Relaxed structures from a DFT study of Al-Zr divacancy in Al3Zr (I4/mmm)

They can include metastable forms and reference structures, such as a clean host or a free molecule. Learned potentials proposed many of the starting structures, and made any amorphous part.

A periodic cell (Al95Zr31), relaxed in r2SCAN:
126
Lattice="8.0032 -8.0032 0 -8.0032 -8.0032 0 0 0 -17.2244" pbc="T T T"
Zr -3.997 -12.002 -15.191
Zr -0.002 -12.001 -15.191
Zr -8.001 -8.002 -15.19
Zr -3.997 -8.007 -15.191
Zr -0.003 -8.007 -15.191
Zr 4.002 -8.002 -15.19
Zr -4.002 -4.003 -15.19
Zr 0.002 -4.003 -15.19
Al -2 -14.002 -15.074
Al -5.998 -10.004 -15.074
Al 1.998 -10.004 -15.074
Al -6.002 -6.002 -15.061
Al -2 -6.006 -15.074
Al 2.002 -6.003 -15.061
Al -2 -2.001 -15.06
Al -2 -10.004 -15.04
Al 0 -14.004 -12.917
Al -2 -12.011 -12.92
Al 2 -12.004 -12.917
Al -4.007 -10.004 -12.92
Al 0.007 -10.004 -12.92
Al 3.998 -10.004 -12.916
Al -6 -8.004 -12.917
Al -2 -7.997 -12.92
Al 2 -8.004 -12.917
Al 6.003 -7.999 -12.916
Al -4 -6.004 -12.917
Al 0 -6.004 -12.917
Al 4.003 -6.001 -12.917
Al -2 -4.005 -12.916
Al 2.003 -4.001 -12.917
Al 0.005 -2.001 -12.916
Al -3.992 -11.996 -10.753
Al -0.008 -11.996 -10.753
Al -8.001 -8.002 -10.772
Al -3.992 -8.011 -10.753
Al -0.008 -8.011 -10.753
Al 4.002 -8.002 -10.773
Al -4.002 -4.002 -10.772
Al 0.002 -4.002 -10.773
Zr -2 -10.004 -10.672
Zr 2.004 -10.004 -10.658
Zr -2 -6 -10.658
Zr 6.003 -6.004 -10.658
Zr -2 -2.001 -10.658
Zr 2 -2.001 -10.658
Zr -6.002 -6.002 -10.635
Zr 2.002 -6.002 -10.635
Al -0.008 -13.99 -8.598
Al -2 -11.951 -8.57
Al 1.986 -11.995 -8.598
Al -3.947 -10.004 -8.57
Al -0.053 -10.004 -8.57
Al 3.999 -10.004 -8.617
Al -2 -8.056 -8.57
Al -5.986 -8.012 -8.598
Al 1.986 -8.012 -8.598
Al 6.003 -7.999 -8.617
Al -3.992 -6.018 -8.598
Al -0.008 -6.018 -8.598
Al 4.012 -5.987 -8.598
Al -2 -4.005 -8.617
Al 2.017 -3.992 -8.598
Al 0.005 -2.001 -8.617
Zr 2.002 -10.004 -6.567
Zr -6.002 -6.002 -6.573
Zr -2 -6.002 -6.567
Zr 2.002 -6.002 -6.573
Zr 6.003 -6.003 -6.567
Zr -2 -2.001 -6.582
Zr 2.002 -2.001 -6.567
Al -3.905 -11.909 -6.451
Al -0.095 -11.909 -6.451
Al -3.905 -8.099 -6.451
Al -0.095 -8.099 -6.451
Al -7.997 -7.998 -6.428
Al 3.997 -7.998 -6.428
Al -4.006 -4.007 -6.428
Al 0.006 -4.007 -6.428
Al 0.008 -14.005 -4.314
Al -2 -12.028 -4.288
Al 2.001 -12.012 -4.314
Al -4.023 -10.004 -4.288
Al 0.023 -10.004 -4.288
Al 3.999 -10.004 -4.302
Al -6.001 -7.996 -4.314
Al -2 -7.981 -4.288
Al 2.001 -7.996 -4.314
Al 6.003 -7.999 -4.302
Al -4.008 -6.003 -4.314
Al 0.008 -6.003 -4.314
Al 3.996 -6.002 -4.314
Al -2 -4.005 -4.302
Al 2.002 -4.009 -4.314
Al 0.005 -2.001 -4.302
Al -2 -13.978 -2.194
Al -5.974 -10.004 -2.195
Al 1.974 -10.004 -2.195
Al -6.002 -6.002 -2.165
Al -2 -6.03 -2.195
Al 2.002 -6.003 -2.164
Al -2 -2.001 -2.182
Zr 0.009 -12.013 -2.056
Zr -4.009 -7.995 -2.056
Zr 0.009 -7.995 -2.055
Zr 3.994 -4.01 -2.055
Zr 4.006 -8.007 -2.04
Zr -3.997 -3.998 -2.04
Zr -0.002 -3.998 -2.04
Zr -0.002 -0.003 -2.04
Al -0.001 -13.999 -0.013
Al -2 -11.981 -0.037
Al 1.995 -12.003 -0.013
Al -3.977 -10.004 -0.037
Al -0.023 -10.004 -0.037
Al 4.001 -10.004 -0.007
Al -5.995 -8.005 -0.013
Al -2 -8.027 -0.037
Al 1.995 -8.005 -0.013
Al 6.003 -8.001 -0.007
Al -3.999 -6.009 -0.013
Al -0.001 -6.009 -0.013
Al 4.004 -5.996 -0.013
Al -2 -4.003 -0.007
Al 2.009 -4 -0.013
Al 0.003 -2.001 -0.007

A periodic cell (Al95Zr31), relaxed in r2SCAN:
126
Lattice="8.0032 -8.0032 0 -8.0032 -8.0032 0 0 0 -17.2244" pbc="T T T"
Zr -4.003 -12.001 -15.179
Zr -0.012 -11.992 -15.17
Zr -4.001 -8.003 -15.204
Zr -0.004 -8.001 -15.179
Zr 4.003 -8.004 -15.203
Zr -4 -4.001 -15.18
Zr 0.001 -4.002 -15.188
Zr 0 -0.002 -15.18
Al -1.995 -13.992 -15.103
Al 1.988 -13.992 -15.088
Al -5.999 -10.002 -15.079
Al -1.998 -10.006 -15.064
Al 1.988 -10.009 -15.103
Al -2.002 -6.005 -15.08
Al 2.002 -6.003 -15.076
Al -2.001 -2 -15.076
Al -0.004 -14.006 -12.922
Al -2.006 -12.006 -12.917
Al 2.002 -12 -12.922
Al -4.004 -10.004 -12.923
Al 0.002 -9.999 -12.917
Al 4.001 -10.004 -12.927
Al -6.001 -8.002 -12.928
Al -2 -8.001 -12.923
Al 2.001 -8.004 -12.927
Al 6.003 -8.002 -12.927
Al -4.002 -6.003 -12.928
Al 0.002 -6.006 -12.93
Al 4.003 -6.002 -12.927
Al -2.002 -4.004 -12.931
Al 2.005 -4.003 -12.93
Al 0.003 -2 -12.931
Al -3.998 -12.005 -10.777
Al 0.002 -12.006 -10.772
Al -4 -8.004 -10.783
Al 0.001 -8.006 -10.777
Al 4.003 -8.004 -10.789
Al -3.999 -4.004 -10.783
Al 0.002 -4.003 -10.79
Al 0.003 -0.001 -10.783
Zr -5.998 -10.006 -10.651
Zr -1.998 -6.006 -10.651
Zr 2.002 -6.003 -10.651
Zr -1.998 -2.003 -10.657
Zr -1.998 -14.006 -10.648
Zr -1.999 -10.005 -10.644
Zr 2.001 -10.006 -10.648
Zr -6.001 -6.003 -10.649
Al 0.005 -14.004 -8.604
Al -1.995 -12.005 -8.597
Al 2 -12.009 -8.604
Al -3.994 -10.006 -8.598
Al 0.001 -10.009 -8.597
Al 4.004 -10.007 -8.611
Al -5.998 -8.006 -8.605
Al -1.998 -8.01 -8.598
Al 2.001 -8.006 -8.609
Al 6.007 -8.005 -8.611
Al -3.998 -6.006 -8.605
Al 0.001 -6.008 -8.609
Al 4.005 -6.002 -8.609
Al -1.999 -4.004 -8.613
Al 2.007 -4.002 -8.609
Al 0.003 -2.002 -8.613
Zr -1.994 -14.01 -6.566
Zr 2.006 -10.01 -6.567
Zr -6.002 -6.002 -6.562
Zr -1.995 -6.004 -6.571
Zr 2.001 -6.002 -6.584
Zr -1.995 -2.006 -6.581
Zr 2.003 -2.006 -6.571
Zr -1.989 -10.015 -6.528
Al 0.003 -12.007 -6.365
Al -3.994 -8.011 -6.408
Al 0.009 -8.007 -6.407
Al 4.004 -8.005 -6.433
Al -3.997 -4.005 -6.411
Al 0.004 -4.005 -6.43
Al 4.006 -4.01 -6.407
Al 0.004 -0.004 -6.411
Al -0.002 -14.026 -4.297
Al -2.032 -12.024 -4.289
Al 2.022 -12.002 -4.297
Al -4.004 -10.007 -4.261
Al 0.02 -9.972 -4.288
Al 4 -9.999 -4.299
Al -5.998 -7.998 -4.293
Al -1.997 -8 -4.261
Al 2.02 -8.004 -4.3
Al 5.998 -8.001 -4.299
Al -4.006 -6.006 -4.293
Al 0.002 -6 -4.305
Al 4.003 -6.021 -4.3
Al -2.002 -4.002 -4.31
Al 1.999 -4.003 -4.305
Al 0.001 -1.998 -4.31
Al -5.977 -9.993 -2.171
Al 5.994 -9.995 -2.182
Al -2.011 -6.027 -2.17
Al 2.003 -6.005 -2.17
Al -1.886 -13.854 -2.147
Al 1.892 -13.896 -2.147
Al 1.85 -10.118 -2.147
Zr 4 -8.001 -2.05
Zr -4.035 -7.969 -2.044
Zr 0.021 -7.976 -2.044
Zr -4 -3.999 -2.047
Zr -0.001 -4 -2.039
Zr 3.975 -4.022 -2.044
Zr -0.002 -0.001 -2.047
Al -1.957 -11.998 -0.064
Al -0.006 -10.048 -0.064
Al -0.006 -13.946 -0.038
Al 1.942 -11.998 -0.038
Al -3.96 -10.012 -0.043
Al 3.982 -10.01 -0.017
Al -6.014 -7.979 -0.015
Al -1.992 -8.044 -0.043
Al 1.99 -8.012 -0.017
Al 6.009 -7.983 -0.017
Al -4.026 -5.99 -0.015
Al -0.002 -6.011 -0.004
Al 4.011 -5.991 -0.017
Al -2.005 -3.996 0
Al 2.01 -3.999 -0.004
Al -0.005 -1.996 0

A periodic cell (Al95Zr31), relaxed in r2SCAN:
126
Lattice="8.0032 -8.0032 0 -8.0032 -8.0032 0 0 0 -17.2244" pbc="T T T"
Al 0.001 -13.948 -17.194
Al -1.947 -11.99 -17.213
Al 1.943 -12.005 -17.193
Al -0.015 -10.058 -17.213
Al 3.987 -10.012 -17.216
Al -6.007 -7.987 -17.219
Al 1.987 -8.017 -17.22
Al 6.011 -7.989 -17.216
Al -4.018 -5.998 -17.219
Al 4.015 -5.989 -17.22
Zr -3.997 -12.001 -15.183
Zr -3.993 -8.012 -15.184
Zr -0.004 -8.008 -15.183
Zr 4.002 -8.003 -15.184
Zr -4.002 -4.003 -15.183
Zr 0.001 -4.003 -15.194
Zr 0.001 0 -15.182
Al -1.904 -13.906 -15.1
Al 1.913 -13.918 -15.087
Al -1.898 -10.107 -15.068
Al 1.901 -10.101 -15.101
Al -5.993 -9.999 -15.069
Al 5.997 -9.998 -15.061
Al -2.006 -6.012 -15.07
Al 2.007 -6.008 -15.064
Al 0.001 -14.021 -12.943
Al -2.015 -12.009 -12.939
Al 2.016 -12.006 -12.943
Al -3.997 -9.997 -12.93
Al 0.004 -9.99 -12.939
Al 3.997 -9.996 -12.933
Al -5.991 -8.003 -12.934
Al -2.008 -8.008 -12.93
Al 2.008 -8.008 -12.933
Al 5.994 -7.999 -12.933
Al -4.002 -6.014 -12.934
Al 0.001 -6.007 -12.921
Al 4.006 -6.01 -12.933
Al -2.003 -4.004 -12.92
Al 2.005 -4.002 -12.921
Al 0.002 -1.998 -12.92
Al 0 -16.003 -10.815
Al -3.998 -12.005 -10.811
Al 0 -12.005 -10.845
Al 3.999 -12.005 -10.815
Al -4.001 -8.004 -10.781
Al 0 -8.007 -10.811
Al 4.001 -8.003 -10.783
Al 0 -4.002 -10.787
Zr -1.998 -14.002 -10.662
Zr 1.998 -14.003 -10.662
Zr -1.998 -10.007 -10.657
Zr 1.997 -10.006 -10.662
Zr -1.998 -2.003 -10.651
Zr -1.998 -6.001 -10.648
Zr 1.998 -6 -10.649
Zr 1.999 -2.004 -10.648
Al -0.001 -14.004 -8.619
Al -2.001 -12.004 -8.617
Al 1.999 -12.004 -8.619
Al -4.002 -10.005 -8.612
Al -0.001 -10.004 -8.617
Al 4.001 -10.005 -8.617
Al -6.003 -8.002 -8.614
Al -2 -8.003 -8.613
Al 1.998 -8.003 -8.614
Al 6.003 -8.002 -8.617
Al -4.003 -6.002 -8.614
Al 0 -6.005 -8.61
Al 4.002 -6 -8.614
Al -2.004 -4.001 -8.614
Al 2.004 -4.001 -8.61
Al -0.001 -1.998 -8.614
Zr 1.998 -14.003 -6.582
Zr -2.002 -10.002 -6.571
Zr 2.001 -10.003 -6.578
Zr -2.002 -5.998 -6.574
Zr 1.999 -6.001 -6.577
Zr 6.001 -6.003 -6.578
Zr -2.001 -2 -6.577
Zr 1.997 -2 -6.574
Al -4.002 -12.001 -6.418
Al -0.004 -12.001 -6.424
Al 4 -12.004 -6.431
Al -4.002 -8.003 -6.417
Al -0.004 -8.003 -6.418
Al 4 -8.002 -6.425
Al 8.002 -8.001 -6.431
Al 0 -4.001 -6.424
Al -0.003 -14.008 -4.304
Al -2.008 -11.993 -4.277
Al 2.004 -12.002 -4.304
Al -3.996 -10 -4.273
Al -0.011 -9.997 -4.278
Al 4 -10.003 -4.301
Al -6.006 -8.002 -4.298
Al -2.005 -8.009 -4.273
Al 2.001 -8.002 -4.295
Al 6.001 -8.002 -4.301
Al -4.002 -5.999 -4.298
Al -0.002 -6.002 -4.293
Al 4 -6.003 -4.295
Al -2.004 -4.002 -4.298
Al 2 -3.999 -4.293
Al 0 -1.998 -4.298
Al -5.972 -10.001 -2.154
Al 6 -10.002 -2.162
Al -2.004 -6.032 -2.154
Al -1.995 -13.967 -2.143
Al 1.992 -13.997 -2.141
Zr 0.008 -12.013 -2.061
Al 1.962 -10.009 -2.143
Al 2.002 -6.003 -2.15
Zr 4.002 -12.003 -2.049
Zr -4.021 -7.984 -2.021
Zr 0.011 -7.989 -2.044
Zr 4.003 -8.004 -2.027
Zr -0.002 -4 -2.043
Zr 3.988 -4.013 -2.044
Zr -0.002 -0.001 -2.049
Al -3.962 -10.012 -0.024
Al -1.993 -8.043 -0.024
Al 0.002 -6.012 -0.012
Al -2.005 -3.998 -0.009
Al 2.01 -4.003 -0.012
Al -0.003 -1.997 -0.009

A periodic cell (Al95Zr31), relaxed in r2SCAN:
126
Lattice="8.0032 -8.0032 0 -8.0032 -8.0032 0 0 0 -17.2244" pbc="T T T"
Zr -0.001 -12.006 -15.193
Zr -4.002 -8.002 -15.192
Zr -0.001 -8.003 -15.192
Zr 4.001 -8.003 -15.185
Zr -4.002 -4.003 -15.185
Zr -0.001 -4.001 -15.189
Zr 4.001 -4.004 -15.192
Zr -0.001 -0.002 -15.189
Al -2.001 -10.005 -15.058
Al 1.997 -10.005 -15.053
Al 2.002 -2.001 -15.05
Al 1.999 -14.005 -15.047
Al -2 -6.004 -15.049
Al 1.999 -6.004 -15.047
Al 6.003 -6.002 -15.049
Al -2.002 -2.001 -15.043
Al -0.002 -14.001 -12.907
Al -2.004 -12.005 -12.911
Al 1.995 -11.997 -12.905
Al -4.007 -10.005 -12.918
Al -0.002 -10.005 -12.905
Al 3.996 -10.005 -12.912
Al -6.007 -8.001 -12.912
Al -2.004 -8.004 -12.911
Al 1.996 -8.012 -12.905
Al 6 -8 -12.909
Al -4.006 -5.999 -12.91
Al -0.002 -6.009 -12.907
Al 3.997 -6.007 -12.91
Al -2.003 -4.005 -12.909
Al 1.996 -4.005 -12.912
Al 0.002 -2.001 -12.913
Al 3.99 -12.004 -10.751
Al -4.002 -8.002 -10.753
Al 3.99 -8.005 -10.751
Al -0.002 -3.999 -10.771
Al 4.002 -4.004 -10.753
Al -0.002 -0.004 -10.771
Al -0.025 -11.98 -10.711
Zr -6 -10.005 -10.657
Zr -2.034 -10.005 -10.704
Zr 1.994 -10.005 -10.661
Zr 5.992 -10.005 -10.651
Al -0.025 -8.03 -10.711
Zr -2.002 -5.998 -10.654
Zr 6.001 -6.007 -10.655
Zr 1.988 -14.001 -10.631
Zr 1.988 -6.008 -10.631
Al -0.005 -14.005 -8.604
Al 1.941 -11.96 -8.585
Al -1.967 -11.908 -8.576
Al -3.91 -10.005 -8.566
Al 3.966 -10.005 -8.609
Al -1.967 -8.101 -8.576
Al -5.983 -8.012 -8.602
Al 1.941 -8.049 -8.585
Al 6 -8.001 -8.615
Al -3.994 -6.019 -8.604
Al -0.005 -6.004 -8.604
Al 4.009 -5.987 -8.604
Al -2.003 -4.005 -8.615
Al 2.02 -3.994 -8.602
Al 0.007 -2.001 -8.618
Zr -1.988 -13.986 -6.58
Zr -5.997 -10.005 -6.572
Zr -6.002 -6.005 -6.569
Zr -1.988 -6.024 -6.58
Zr 2.001 -6.001 -6.569
Zr -1.997 -2.001 -6.579
Al -3.911 -11.919 -6.473
Al -0.07 -11.897 -6.453
Zr 2.043 -10.005 -6.526
Al -3.911 -8.091 -6.473
Al -0.07 -8.112 -6.453
Al 4.006 -7.992 -6.457
Al -3.997 -4.014 -6.457
Al -7.997 -7.998 -6.442
Al 0.007 -4.008 -6.441
Al 0.014 -13.998 -4.327
Al -2.007 -12.021 -4.327
Al 2.018 -12.009 -4.318
Al -4.013 -10.005 -4.33
Al 0.033 -10.005 -4.346
Al 4.011 -10.005 -4.308
Al -5.995 -7.994 -4.324
Al -2.007 -7.988 -4.327
Al 2.018 -8 -4.318
Al 6.01 -7.997 -4.309
Al -4.005 -6.005 -4.323
Al 0.014 -6.011 -4.327
Al 3.999 -6 -4.323
Al -1.994 -4.009 -4.309
Al 2.009 -4.012 -4.324
Al 0.009 -2.001 -4.306
Al -1.998 -14.002 -2.205
Al -5.997 -10.004 -2.202
Al -2.001 -10.005 -2.243
Al 2.003 -10.005 -2.194
Al -6.001 -6.001 -2.177
Al -1.998 -6.007 -2.205
Al 2.002 -6.005 -2.177
Al -1.998 -2.001 -2.179
Zr -3.996 -12.002 -2.055
Zr -0.004 -11.996 -2.057
Zr -3.996 -8.007 -2.055
Zr -0.004 -8.013 -2.057
Zr 4.008 -8.006 -2.038
Zr -3.995 -4 -2.038
Zr -0.001 -4 -2.04
Zr -0.001 -0.003 -2.04
Al 0.001 -14.003 -0.008
Al -2 -12.005 -0.011
Al 2 -12.005 -0.006
Al -4 -10.005 -0.01
Al 0 -10.005 -0.011
Al 4 -10.005 -0.001
Al -6.001 -8.004 -0.007
Al -2 -8.004 -0.011
Al 2 -8.004 -0.006
Al 6.004 -8.002 -0.002
Al -4.001 -6.002 -0.005
Al 0.001 -6.006 -0.008
Al 4.003 -6.004 -0.005
Al -1.999 -4.004 -0.002
Al 2.002 -4.002 -0.007
Al 0.003 -2.001 -0.001

A periodic cell (Al95Zr31), relaxed in r2SCAN:
126
Lattice="8.0032 -8.0032 0 -8.0032 -8.0032 0 0 0 -17.2244" pbc="T T T"
Zr -3.998 -12.003 -15.194
Zr -0.003 -12.002 -15.195
Zr 3.997 -12.004 -15.188
Zr -3.998 -8.005 -15.194
Zr -0.003 -8.006 -15.195
Zr 3.997 -8.005 -15.188
Zr -0.001 -4.001 -15.185
Zr -0.001 -0.001 -15.185
Al -1.999 -10.004 -15.066
Al 1.996 -10.004 -15.064
Al 6 -10.004 -15.056
Al -6.005 -6.004 -15.056
Al -2.001 -6 -15.063
Al 1.999 -6.002 -15.056
Al 6.002 -6.005 -15.063
Al 2.002 -2.001 -15.062
Al 0.003 -14.006 -12.915
Al -1.997 -12.009 -12.921
Al 2.004 -12.005 -12.915
Al -4.001 -10.004 -12.918
Al 0.007 -10.004 -12.92
Al 4 -10.004 -12.914
Al -5.998 -8.006 -12.914
Al -1.997 -8 -12.921
Al 2.004 -8.004 -12.915
Al 6.005 -8.001 -12.912
Al -3.997 -6.002 -12.914
Al 0.003 -6.003 -12.915
Al 4.006 -6.003 -12.914
Al -1.998 -4.004 -12.912
Al 2.005 -4 -12.914
Al 0.006 -2.001 -12.913
Al 0 -11.999 -10.754
Al -7.995 -8.003 -10.766
Al 0 -8.01 -10.753
Al 4.008 -8.003 -10.769
Al -3.995 -4.003 -10.769
Al 0.008 -4.003 -10.766
Zr -1.993 -14.007 -10.658
Al -3.984 -11.995 -10.745
Zr -5.997 -10.004 -10.659
Zr -1.986 -10.004 -10.661
Zr 2.007 -10.004 -10.653
Al -3.984 -8.014 -10.745
Zr -1.993 -6.002 -10.658
Zr -1.993 -2.001 -10.656
Zr -5.996 -6.004 -10.636
Zr 2.008 -6.002 -10.636
Al 0.001 -13.985 -8.595
Al -1.992 -11.956 -8.566
Al 1.999 -12.002 -8.601
Al -3.939 -10.004 -8.563
Al 4.016 -10.005 -8.625
Al -1.992 -8.053 -8.566
Al -5.982 -8.013 -8.6
Al 1.999 -8.006 -8.601
Al 6.014 -7.997 -8.615
Al -3.983 -6.022 -8.597
Al 0.001 -6.024 -8.595
Al 4.02 -5.983 -8.597
Al -1.989 -4.008 -8.615
Al 2.021 -3.992 -8.6
Al 0.013 -2.001 -8.616
Al -0.048 -10.004 -8.537
Zr -1.988 -13.997 -6.566
Zr -5.999 -10.004 -6.567
Zr 2.056 -10.005 -6.61
Zr -5.995 -6.01 -6.575
Zr -1.988 -6.012 -6.566
Zr 2.008 -5.995 -6.575
Zr -1.991 -2.001 -6.58
Al -3.9 -11.911 -6.452
Al -3.9 -8.098 -6.452
Al -0.07 -11.88 -6.396
Al -0.07 -8.129 -6.397
Al -7.994 -7.995 -6.435
Al 4.009 -7.988 -6.433
Al -3.994 -4.017 -6.433
Al 0.009 -4.011 -6.435
Al 0.01 -13.986 -4.315
Al -2.012 -12.061 -4.29
Al 1.947 -11.964 -4.34
Al -4.033 -10.004 -4.316
Al 3.98 -10.004 -4.32
Al -6.001 -7.996 -4.316
Al 1.947 -8.045 -4.34
Al 6.002 -8.001 -4.302
Al -2.012 -7.947 -4.29
Al -4.026 -5.989 -4.314
Al 0.01 -6.023 -4.315
Al 3.977 -6.017 -4.314
Al -2.001 -4.005 -4.302
Al 2.002 -4.01 -4.316
Al -0.001 -2.001 -4.304
Al -1.959 -10.004 -2.323
Al 1.946 -10.004 -2.272
Al 1.999 -14.005 -2.188
Al 5.993 -10.004 -2.177
Al -2.017 -5.99 -2.19
Al 1.999 -6.003 -2.188
Al 5.986 -6.016 -2.19
Al 1.998 -2.001 -2.202
Zr -0.013 -12.035 -2.042
Zr 3.991 -11.99 -2.042
Zr -4.009 -8.007 -2.05
Zr -0.013 -7.974 -2.042
Zr 3.991 -8.019 -2.042
Zr -0.007 -3.995 -2.039
Zr 3.995 -3.998 -2.05
Zr -0.007 -0.007 -2.039
Al -0.007 -14.014 -0.004
Al -2.003 -12.006 -0.019
Al 1.992 -12.004 -0.014
Al -3.999 -10.004 -0.018
Al -0.004 -10.004 -0.034
Al 3.985 -10.004 -0.009
Al -6.004 -8.004 -0.008
Al -2.003 -8.003 -0.019
Al 1.992 -8.005 -0.014
Al 5.996 -8.007 -0.004
Al -4.006 -5.999 -0.011
Al -0.007 -5.995 -0.003
Al 3.997 -6.006 -0.011
Al -2.007 -3.998 -0.004
Al 1.999 -4.001 -0.008
Al -0.001 -2.001 -0.004

A periodic cell (Al95Zr31), relaxed in r2SCAN:
126
Lattice="8.0032 -8.0032 0 -8.0032 -8.0032 0 0 0 -17.2244" pbc="T T T"
Al -0.023 -10.004 -17.21
Al -0.016 -2.001 -17.217
Zr 3.999 -12.005 -15.195
Zr -4.007 -8.006 -15.194
Zr 3.999 -8.002 -15.195
Zr -0.004 -3.998 -15.178
Zr 3.996 -3.998 -15.194
Zr -0.004 -0.004 -15.178
Al -2 -13.997 -15.09
Al 1.994 -14.001 -15.078
Zr 0 -12.018 -15.123
Al -1.987 -10.004 -15.07
Al 1.979 -10.004 -15.097
Al 5.993 -10.004 -15.079
Zr 0 -7.99 -15.123
Al -2 -6.011 -15.09
Al 1.994 -6.007 -15.078
Al 2.001 -2.001 -15.075
Al 0.002 -14.009 -12.916
Al -2.003 -12.008 -12.913
Al 2.008 -12.008 -12.916
Al -4.003 -10.004 -12.925
Al 0.006 -10.004 -12.901
Al 4.003 -10.004 -12.927
Al -5.998 -8.005 -12.927
Al -2.003 -8 -12.913
Al 2.008 -8 -12.916
Al 6 -8.003 -12.931
Al -4.001 -6.004 -12.927
Al 0.002 -5.998 -12.916
Al 4.003 -6 -12.927
Al -2.004 -4.002 -12.931
Al 2.005 -3.999 -12.927
Al 0 -2.001 -12.932
Al -3.998 -12.003 -10.787
Al 0.005 -12.005 -10.773
Al -8 -8.004 -10.794
Al -3.998 -8.004 -10.787
Al 0.005 -8.003 -10.773
Al 4.006 -8.002 -10.794
Al -3.997 -4.002 -10.794
Al 0.003 -4 -10.794
Zr -1.995 -2 -10.655
Zr -1.998 -14.004 -10.645
Zr -5.998 -10.004 -10.646
Zr -2 -10.004 -10.643
Zr 2.006 -10.004 -10.645
Zr -5.997 -6.006 -10.644
Zr -1.998 -6.003 -10.645
Zr 2.006 -5.998 -10.644
Al 0.005 -14.006 -8.611
Al -1.992 -11.995 -8.598
Al 2.008 -12.008 -8.614
Al -3.982 -10.004 -8.592
Al 0.002 -10.004 -8.604
Al 4.01 -10.004 -8.616
Al -5.995 -8.007 -8.608
Al -1.992 -8.012 -8.598
Al 2.008 -7.999 -8.613
Al 6.009 -8.003 -8.612
Al -3.994 -6.007 -8.607
Al 0.005 -6.001 -8.611
Al 4.01 -5.997 -8.607
Al -1.994 -4.002 -8.612
Al 2.008 -3.997 -8.608
Al 0.005 -2 -8.612
Zr -1.987 -14.001 -6.567
Zr -5.993 -10.004 -6.569
Zr 2.018 -10.004 -6.579
Zr -5.999 -6.009 -6.578
Zr -1.987 -6.006 -6.567
Zr 2.005 -5.995 -6.578
Zr -1.995 -2 -6.587
Zr -1.973 -10.004 -6.496
Al 0.022 -12.015 -6.441
Al -3.998 -8 -6.425
Al 0.023 -7.992 -6.441
Al 4.012 -7.995 -6.419
Al -3.991 -4.009 -6.419
Al 0.006 -3.996 -6.416
Al 4.005 -4.004 -6.425
Al 0.006 -0.005 -6.416
Al 0.152 -10.004 -4.445
Al 0.013 -14.046 -4.307
Al -2.024 -12.08 -4.34
Al 2.054 -12.028 -4.302
Al -4.026 -10.004 -4.26
Al 3.986 -10.004 -4.288
Al -5.998 -8.001 -4.3
Al 2.054 -7.979 -4.302
Al 5.986 -8.004 -4.301
Al -2.025 -7.928 -4.34
Al -4.015 -5.996 -4.294
Al 0.013 -5.961 -4.308
Al 3.989 -6.008 -4.293
Al -2.017 -4.001 -4.301
Al 2.005 -4.003 -4.3
Al -0.013 -2.001 -4.314
Zr -1.665 -10.004 -2.361
Al 5.966 -10.004 -2.171
Al 1.988 -2.001 -2.163
Al -1.893 -13.867 -2.135
Al 1.884 -13.898 -2.135
Al 1.696 -10.004 -2.131
Zr -4.053 -7.965 -2.052
Al -1.893 -6.141 -2.135
Al 1.885 -6.109 -2.135
Zr 3.95 -4.04 -2.052
Zr 3.983 -12.012 -2.047
Zr 3.983 -7.996 -2.047
Zr 7.984 -8.007 -2.039
Zr -0.019 -3.998 -2.039
Al -1.932 -11.954 -0.056
Al 1.913 -11.988 -0.05
Al -3.915 -10.004 -0.06
Al -1.932 -8.054 -0.056
Al -0.014 -13.945 -0.019
Al 3.934 -10.004 -0.025
Al -6.02 -7.995 -0.002
Al 1.912 -8.02 -0.05
Al 5.992 -7.991 -0.006
Al -0.014 -6.063 -0.019
Al -4.003 -6.003 -0.015
Al 4 -6.001 -0.014
Al -2.011 -4.014 -0.006
Al 1.984 -4.01 -0.002
